Relaxed crystal structures

BaZnTl (P63/mmc), relaxed in r2SCAN:
{"group": "P6_3/mmc", "cell": {"a": 4.882, "c": 9.353}, "sites": [["Ba", "2a", 0, 0, 0], ["Zn", "2c", "1/3", "2/3", 0.25], ["Tl", "2d", "1/3", "2/3", 0.75]]}

Ba2Zn2GaGe (P-6m2), relaxed in r2SCAN:
{"group": "P-6m2", "cell": {"a": 4.418, "c": 9.998}, "sites": [["Ba", "2g", 0, 0, 0.2543], ["Zn", "1c", "1/3", "2/3", 0], ["Ga", "1e", "2/3", "1/3", 0], ["Ge", "1d", "1/3", "2/3", 0.5], ["Zn", "1f", "2/3", "1/3", 0.5]]}

BaCdZn (Imm2), relaxed in r2SCAN:
{"group": "Imm2", "cell": {"a": 5.175, "b": 8.395, "c": 7.961}, "sites": [["Ba", "2a", 0, 0, 0.56], ["Ba", "2b", 0, 0.5, 0.4419], ["Zn", "4d", 0, 0.16, 0.1648], ["Cd", "4d", 0, 0.317, 0.8472]]}

BaZnAl (Imm2), relaxed in r2SCAN:
{"group": "Imm2", "cell": {"a": 4.858, "b": 8.299, "c": 8.089}, "sites": [["Ba", "2a", 0, 0, 0.553], ["Ba", "2b", 0, 0.5, 0.4535], ["Zn", "4d", 0, 0.2035, 0.1649], ["Al", "4d", 0, 0.3266, 0.8322]]}

Ba2Zn3In (Cm), relaxed in r2SCAN:
{"group": "Cm", "cell": {"a": 11.43, "b": 5.103, "c": 8.335, "beta": 137.26}, "sites": [["Ba", "2a", 0.558, 0, 0.558], ["Ba", "2a", 0.4255, 0, 0.9294], ["Zn", "2a", 0.1566, 0, 0.9973], ["Zn", "2a", 0.1437, 0, 0.3144], ["In", "2a", 0.8377, 0, 0.5118], ["Zn", "2a", 0.8377, 0, 0.1665]]}

BaZn2 (C2/m), relaxed in r2SCAN:
{"group": "C2/m", "cell": {"a": 12.475, "b": 4.657, "c": 8.094, "beta": 137.15}, "sites": [["Ba", "4i", 0.5601, 0, 0.7874], ["Zn", "4i", 0.1485, 0, 0.2116], ["Zn", "4i", 0.2141, 0, 0.6063]]}
